Relaxed structures from a DFT study of an adlayer of Cp on Ni(111)

They can include metastable forms and reference structures, such as a clean host or a free molecule. Learned potentials proposed many of the starting structures, and made any amorphous part.

A slab (C15H15Ni64, net moment 35.2 μB), relaxed in rev-vdW-DF2 with the first 32 atoms held:
94
Lattice="9.8909 0 0 -4.9455 8.5658 0 0 0 25" pbc="T T F"
Ni 0 0 6
Ni 2.473 0 6
Ni 4.946 0 6
Ni 7.418 0 6
Ni -1.236 2.141 6
Ni 1.236 2.141 6
Ni 3.709 2.141 6
Ni 6.182 2.141 6
Ni -2.473 4.283 6
Ni 0 4.283 6
Ni 2.473 4.283 6
Ni 4.946 4.283 6
Ni -3.709 6.424 6
Ni -1.236 6.424 6
Ni 1.236 6.424 6
Ni 3.709 6.424 6
Ni 0 1.428 8.019
Ni 2.473 1.428 8.019
Ni 4.946 1.428 8.019
Ni 7.418 1.428 8.019
Ni -1.236 3.569 8.019
Ni 1.236 3.569 8.019
Ni 3.709 3.569 8.019
Ni 6.182 3.569 8.019
Ni -2.473 5.71 8.019
Ni 0 5.71 8.019
Ni 2.473 5.71 8.019
Ni 4.946 5.71 8.019
Ni -3.709 7.852 8.019
Ni -1.236 7.852 8.019
Ni 1.236 7.852 8.019
Ni 3.709 7.852 8.019
Ni 1.245 0.733 10.035
Ni 3.712 0.723 9.991
Ni 6.207 0.708 9.992
Ni 8.67 0.694 10.04
Ni 7.451 2.838 10.036
Ni 2.491 2.862 10.041
Ni 4.947 2.859 10.036
Ni -1.244 4.992 10.041
Ni 1.222 4.976 10.036
Ni -2.468 7.12 10.037
Ni -0.001 7.118 9.992
Ni 2.493 7.136 10.036
Ni 0.009 2.848 10.084
Ni 3.712 5.015 10.059
Ni 6.173 4.973 10.06
Ni 4.979 7.125 10.06
Ni 0.016 8.555 11.916
Ni 6.192 2.112 11.959
Ni 1.238 6.426 11.958
Ni -2.438 8.56 11.959
Ni -1.18 2.053 12.127
Ni 3.772 2.058 12.094
Ni 1.3 2.205 12.127
Ni 7.386 4.2 12.059
Ni -0.07 4.275 12.127
Ni 2.448 4.348 12.059
Ni 4.885 4.262 12.129
Ni -3.644 6.356 12.129
Ni -1.18 6.488 12.098
Ni 3.75 6.486 12.128
Ni -4.844 8.552 12.056
Ni 2.401 8.551 12.095
C 7.578 0.767 13.983
C 8.989 1.134 13.97
C 3.004 1.846 13.988
C 4.294 2.48 14.012
C 1.973 2.876 13.973
C 4.113 3.928 14.001
C 2.661 4.173 14.005
C -2.446 4.451 14.007
C -0.98 4.499 13.976
C -2.957 5.831 14.001
C -0.6 5.905 13.989
C -1.792 6.709 14.02
C 3.867 7.322 14.001
C 2.526 7.899 14.014
C 4.812 8.449 14.004
H 2.812 0.849 14.372
H 6.818 1.437 14.375
H 5.182 1.993 14.404
H 0.362 6.236 14.371
H 1.658 7.382 14.413
H -1.812 7.72 14.416
H -0.564 1.994 14.546
H 1.06 2.731 14.55
H 6.916 3.65 14.53
H -0.397 3.779 14.549
H 2.23 5.029 14.53
H -4.12 8.388 14.525
H 4.791 4.571 14.568
H 6.034 6.099 14.56
H 4.078 6.411 14.568

A slab (C20H20Ni64, net moment 37.2 μB), relaxed in rev-vdW-DF2 with the first 32 atoms held:
104
Lattice="9.8909 0 0 -4.9455 8.5658 0 0 0 25" pbc="T T F"
Ni 0 0 6
Ni 2.473 0 6
Ni 4.946 0 6
Ni 7.418 0 6
Ni -1.236 2.141 6
Ni 1.236 2.141 6
Ni 3.709 2.141 6
Ni 6.182 2.141 6
Ni -2.473 4.283 6
Ni 0 4.283 6
Ni 2.473 4.283 6
Ni 4.946 4.283 6
Ni -3.709 6.424 6
Ni -1.236 6.424 6
Ni 1.236 6.424 6
Ni 3.709 6.424 6
Ni 0 1.428 8.019
Ni 2.473 1.428 8.019
Ni 4.946 1.428 8.019
Ni 7.418 1.428 8.019
Ni -1.236 3.569 8.019
Ni 1.236 3.569 8.019
Ni 3.709 3.569 8.019
Ni 6.182 3.569 8.019
Ni -2.473 5.71 8.019
Ni 0 5.71 8.019
Ni 2.473 5.71 8.019
Ni 4.946 5.71 8.019
Ni -3.709 7.852 8.019
Ni -1.236 7.852 8.019
Ni 1.236 7.852 8.019
Ni 3.709 7.852 8.019
Ni 1.264 0.711 10.023
Ni 3.713 0.721 10.041
Ni 6.21 0.704 10.015
Ni 8.661 0.716 10.029
Ni 4.972 2.842 10.025
Ni 7.443 2.845 10.05
Ni 0.021 2.856 10.023
Ni 1.242 4.98 10.028
Ni 6.186 4.979 10.015
Ni -2.461 7.139 10.04
Ni -0.002 7.12 10.03
Ni 2.489 7.118 10.043
Ni 4.939 7.115 10.015
Ni 2.497 2.85 10.055
Ni -1.252 5 10.056
Ni 3.703 4.993 10.087
Ni -4.904 8.536 11.932
Ni 0.04 8.551 11.938
Ni -0.038 4.344 12.034
Ni 4.938 4.305 12.034
Ni -3.704 6.418 11.969
Ni 1.26 6.411 11.998
Ni -1.143 2.124 12.06
Ni 1.284 2.09 12.057
Ni 6.275 2.052 12.069
Ni 3.767 2.154 12.103
Ni 2.452 4.26 12.128
Ni 7.366 4.276 12.07
Ni -1.266 6.437 12.147
Ni -2.472 8.527 12.109
Ni 2.498 8.483 12.066
Ni 3.739 6.43 12.215
H 7.707 0.393 13.806
H 3.131 0.497 13.776
C -0.049 2.381 13.908
C -0.495 3.777 13.907
C 6.263 3.949 13.916
C 0.668 4.626 13.94
H -0.249 7.098 13.868
C 5.566 1.702 13.994
C 1.393 2.415 13.998
C 4.379 2.518 14.002
C 6.715 2.558 13.989
C 1.843 3.802 14.008
C 4.821 3.907 13.952
H 5.038 7.718 13.988
C 2.798 7.894 14.13
C -2.162 8.116 14.239
H -1.436 4.11 14.31
H 0.697 5.633 14.34
C -1.263 6.985 14.28
C 4.094 7.252 14.294
H 5.567 0.678 14.35
H -0.571 1.562 14.413
H 7.651 2.26 14.438
H 4.263 4.729 14.38
H 6.778 4.801 14.376
H 1.911 1.635 14.535
H 3.553 2.224 14.643
H 2.67 4.138 14.628
C 1.97 7.435 15.2
H 0.949 7.731 15.423
C -2.985 8.053 15.39
C -1.549 6.27 15.479
C 4.018 6.457 15.468
H 1.168 0.175 15.679
H -1.002 5.42 15.879
H 4.85 5.928 15.924
C 2.721 6.557 15.995
C -2.6 6.925 16.137
H 2.358 6.058 16.894
H -3.031 6.625 17.092

A slab (C20H20Ni64, net moment 37.4 μB), relaxed in rev-vdW-DF2 with the first 32 atoms held:
104
Lattice="9.8909 0 0 -4.9455 8.5658 0 0 0 25" pbc="T T F"
Ni 0 0 6
Ni 2.473 0 6
Ni 4.946 0 6
Ni 7.418 0 6
Ni -1.236 2.141 6
Ni 1.236 2.141 6
Ni 3.709 2.141 6
Ni 6.182 2.141 6
Ni -2.473 4.283 6
Ni 0 4.283 6
Ni 2.473 4.283 6
Ni 4.946 4.283 6
Ni -3.709 6.424 6
Ni -1.236 6.424 6
Ni 1.236 6.424 6
Ni 3.709 6.424 6
Ni 0 1.428 8.019
Ni 2.473 1.428 8.019
Ni 4.946 1.428 8.019
Ni 7.418 1.428 8.019
Ni -1.236 3.569 8.019
Ni 1.236 3.569 8.019
Ni 3.709 3.569 8.019
Ni 6.182 3.569 8.019
Ni -2.473 5.71 8.019
Ni 0 5.71 8.019
Ni 2.473 5.71 8.019
Ni 4.946 5.71 8.019
Ni -3.709 7.852 8.019
Ni -1.236 7.852 8.019
Ni 1.236 7.852 8.019
Ni 3.709 7.852 8.019
Ni 3.706 0.721 10.006
Ni 6.211 0.699 9.993
Ni 4.95 2.849 10.033
Ni 0.019 2.863 10.043
Ni 2.484 2.86 10.032
Ni 7.435 2.857 9.998
Ni -1.238 4.994 10.031
Ni 1.233 4.981 10.05
Ni 3.703 5.009 10.043
Ni -2.472 7.129 10.041
Ni -0.002 7.119 9.989
Ni 1.232 0.722 10.062
Ni 8.676 0.689 10.066
Ni 6.171 4.991 10.054
Ni 4.974 7.138 10.078
Ni 2.489 7.155 10.056
Ni 0.029 8.546 11.914
Ni 2.495 0.001 11.988
Ni -1.195 2.119 11.963
Ni 6.212 2.104 11.958
Ni 7.382 4.217 12.044
Ni 4.899 4.266 12.041
Ni 1.254 6.455 11.972
Ni 3.754 2.087 12.081
Ni 1.253 2.174 12.105
Ni -0.054 4.279 12.127
Ni 2.451 4.347 12.089
Ni -3.679 6.38 12.137
Ni -1.196 6.468 12.06
Ni 3.726 6.47 12.054
Ni 7.407 0.046 12.206
Ni -4.878 8.533 12.186
H 6.392 1.956 13.681
H 9.462 0.599 13.869
C 3.569 4.077 13.938
C 6.812 0.96 14.002
C 2.951 1.821 13.972
C 1.72 2.603 14.009
C 4.075 2.717 13.98
C 2.126 4.016 14.022
C -2.453 4.342 14.014
C -0.997 4.413 13.984
C -2.99 5.689 13.966
C -0.638 5.828 13.96
C -1.857 6.602 13.966
H -0.056 8.323 14.028
H 2.965 7.022 14.139
H 4.131 4.921 14.328
H 0.306 6.224 14.333
C 4.876 8.215 14.323
H 3.018 0.812 14.36
H -1.945 7.596 14.389
H 5.005 2.471 14.479
H 6.918 3.545 14.543
H -0.402 3.676 14.52
H 1.551 4.798 14.511
H 5.958 5.928 14.462
C 5.773 0.084 14.576
H 0.86 2.241 14.579
C 3.923 7.17 14.649
C 7.665 1.282 15.169
H 8.502 1.974 15.163
C -4.105 8.281 15.438
H 1.626 0.445 15.6
C 4.281 6.607 15.868
C 1.088 8.419 15.902
C 7.199 0.619 16.273
H 3.747 5.818 16.396
C 5.425 7.308 16.36
H 0.498 7.795 16.575
H 7.638 0.657 17.268
H -3.978 7.13 17.318

A slab (C20H20Ni64, net moment 35.5 μB), relaxed in rev-vdW-DF2 with the first 32 atoms held:
104
Lattice="9.8909 0 0 -4.9455 8.5658 0 0 0 25" pbc="T T F"
Ni 0 0 6
Ni 2.473 0 6
Ni 4.946 0 6
Ni 7.418 0 6
Ni -1.236 2.141 6
Ni 1.236 2.141 6
Ni 3.709 2.141 6
Ni 6.182 2.141 6
Ni -2.473 4.283 6
Ni 0 4.283 6
Ni 2.473 4.283 6
Ni 4.946 4.283 6
Ni -3.709 6.424 6
Ni -1.236 6.424 6
Ni 1.236 6.424 6
Ni 3.709 6.424 6
Ni 0 1.428 8.019
Ni 2.473 1.428 8.019
Ni 4.946 1.428 8.019
Ni 7.418 1.428 8.019
Ni -1.236 3.569 8.019
Ni 1.236 3.569 8.019
Ni 3.709 3.569 8.019
Ni 6.182 3.569 8.019
Ni -2.473 5.71 8.019
Ni 0 5.71 8.019
Ni 2.473 5.71 8.019
Ni 4.946 5.71 8.019
Ni -3.709 7.852 8.019
Ni -1.236 7.852 8.019
Ni 1.236 7.852 8.019
Ni 3.709 7.852 8.019
Ni 1.245 0.735 10.038
Ni 3.71 0.724 9.995
Ni 6.202 0.713 9.988
Ni 8.671 0.697 10.032
Ni 7.449 2.84 10.039
Ni 2.489 2.864 10.043
Ni 4.946 2.86 10.041
Ni -1.245 4.992 10.037
Ni 1.222 4.979 10.04
Ni -2.471 7.124 10.034
Ni 0.001 7.121 9.991
Ni 2.49 7.132 10.031
Ni 0.009 2.85 10.083
Ni 3.711 5.012 10.062
Ni 6.173 4.975 10.063
Ni 4.976 7.125 10.06
Ni 0.017 8.56 11.922
Ni 6.191 2.114 11.97
Ni 1.237 6.432 11.972
Ni -2.44 8.562 11.965
Ni -1.181 2.057 12.121
Ni 3.769 2.064 12.097
Ni 1.298 2.207 12.125
Ni 7.386 4.207 12.065
Ni -0.071 4.28 12.12
Ni 4.888 4.264 12.138
Ni 2.448 4.35 12.065
Ni -3.649 6.363 12.13
Ni -1.187 6.491 12.071
Ni 3.745 6.485 12.124
Ni -4.849 8.553 12.057
Ni 2.408 8.553 12.056
C 7.584 0.809 13.939
C 9 1.152 13.961
C 2.969 1.87 13.987
C 4.276 2.471 14.027
C 1.967 2.928 13.97
C 4.127 3.924 14.016
C 2.683 4.205 14.016
C -2.465 4.482 14.014
C -1.001 4.513 13.964
C -2.958 5.868 14.004
C -0.596 5.913 13.953
C -1.782 6.731 13.994
C 3.842 7.347 13.988
C 2.506 7.939 13.978
C 4.802 8.458 14.006
H 6.826 1.475 14.337
H 2.753 0.881 14.38
H 5.134 1.951 14.447
H 0.357 6.24 14.361
H 1.643 7.462 14.437
H -1.769 7.738 14.404
H 1.044 2.806 14.535
H 6.894 3.689 14.544
H -0.427 3.789 14.541
H 2.27 5.069 14.544
H -4.139 8.382 14.54
H -0.551 2.002 14.551
H 4.815 4.555 14.583
H 6.041 6.15 14.569
H 4.03 6.438 14.564
H 4.182 0.084 16.624
C 0.263 8.299 16.732
C 6.342 0.53 16.885
H 6.37 1.619 16.909
H 0.007 6.065 16.85
C 0.673 6.928 16.853
C 2.069 6.897 17.061
C 2.525 8.228 17.085
H 2.674 6.007 17.226
H 3.552 8.552 17.255

A slab (C20H20Ni64, net moment 37.4 μB), relaxed in rev-vdW-DF2 with the first 32 atoms held:
104
Lattice="9.8909 0 0 -4.9455 8.5658 0 0 0 25" pbc="T T F"
Ni 0 0 6
Ni 2.473 0 6
Ni 4.946 0 6
Ni 7.418 0 6
Ni -1.236 2.141 6
Ni 1.236 2.141 6
Ni 3.709 2.141 6
Ni 6.182 2.141 6
Ni -2.473 4.283 6
Ni 0 4.283 6
Ni 2.473 4.283 6
Ni 4.946 4.283 6
Ni -3.709 6.424 6
Ni -1.236 6.424 6
Ni 1.236 6.424 6
Ni 3.709 6.424 6
Ni 0 1.428 8.019
Ni 2.473 1.428 8.019
Ni 4.946 1.428 8.019
Ni 7.418 1.428 8.019
Ni -1.236 3.569 8.019
Ni 1.236 3.569 8.019
Ni 3.709 3.569 8.019
Ni 6.182 3.569 8.019
Ni -2.473 5.71 8.019
Ni 0 5.71 8.019
Ni 2.473 5.71 8.019
Ni 4.946 5.71 8.019
Ni -3.709 7.852 8.019
Ni -1.236 7.852 8.019
Ni 1.236 7.852 8.019
Ni 3.709 7.852 8.019
Ni 1.223 0.714 10.046
Ni 3.718 0.715 10.036
Ni 6.207 0.699 9.993
Ni 2.474 2.845 10.032
Ni 4.937 2.856 10.007
Ni 7.433 2.868 9.989
Ni -1.234 5 10.033
Ni 1.239 4.978 10.041
Ni 6.189 5.002 10.041
Ni 0.007 7.126 9.998
Ni 8.649 0.692 10.055
Ni 0.013 2.866 10.051
Ni 3.7 4.999 10.061
Ni -2.471 7.149 10.053
Ni 2.505 7.134 10.062
Ni 4.961 7.117 10.079
Ni 6.21 2.132 11.916
Ni 2.466 0.043 12.032
Ni 8.636 2.116 11.968
Ni 4.953 4.268 11.988
Ni 1.276 6.403 11.959
Ni -1.194 6.485 12.047
Ni 0.048 8.561 11.966
Ni 1.174 2.126 12.098
Ni 3.769 2.135 12.081
Ni 7.398 4.231 12.064
Ni -0.025 4.33 12.121
Ni 2.45 4.262 12.099
Ni -3.658 6.423 12.137
Ni 4.913 8.532 12.061
Ni 3.769 6.391 12.183
Ni 2.422 8.56 12.19
H 0.199 8.512 13.675
H 2.953 6.526 13.858
C 6.231 0.068 13.964
C 1.961 1.357 13.954
C 3.387 1.625 13.989
H 6.316 2.338 13.994
C 1.267 2.621 14.031
C 3.572 3.051 13.958
C 2.267 3.699 14.008
C -1.697 4.098 13.961
C 6.911 4.761 13.97
C -0.658 5.124 13.973
C -2.764 6.2 13.978
C -1.331 6.416 14.015
H 8.959 0.389 14.091
H 1.532 0.434 14.335
H -1.56 3.086 14.34
H 4.469 3.523 14.338
C 3.947 6.705 14.323
H 6.011 4.332 14.395
H 4.081 0.969 14.502
C 6.484 1.406 14.536
H 0.296 2.713 14.512
H 0.283 4.982 14.499
H -3.442 6.891 14.481
H -0.904 7.268 14.542
H 2.139 4.625 14.575
C 4.374 8.061 14.615
H 1.257 6.667 15.128
C 1.44 7.737 15.131
C 4.341 5.912 15.458
H 4.105 4.87 15.643
C 5.032 8.064 15.84
C 6.823 1.296 15.859
C 1.793 8.471 16.231
H 0.496 0.37 16.35
C 4.996 6.736 16.364
H 7.074 2.119 16.529
H 1.985 8.071 17.226
H 5.392 6.428 17.332
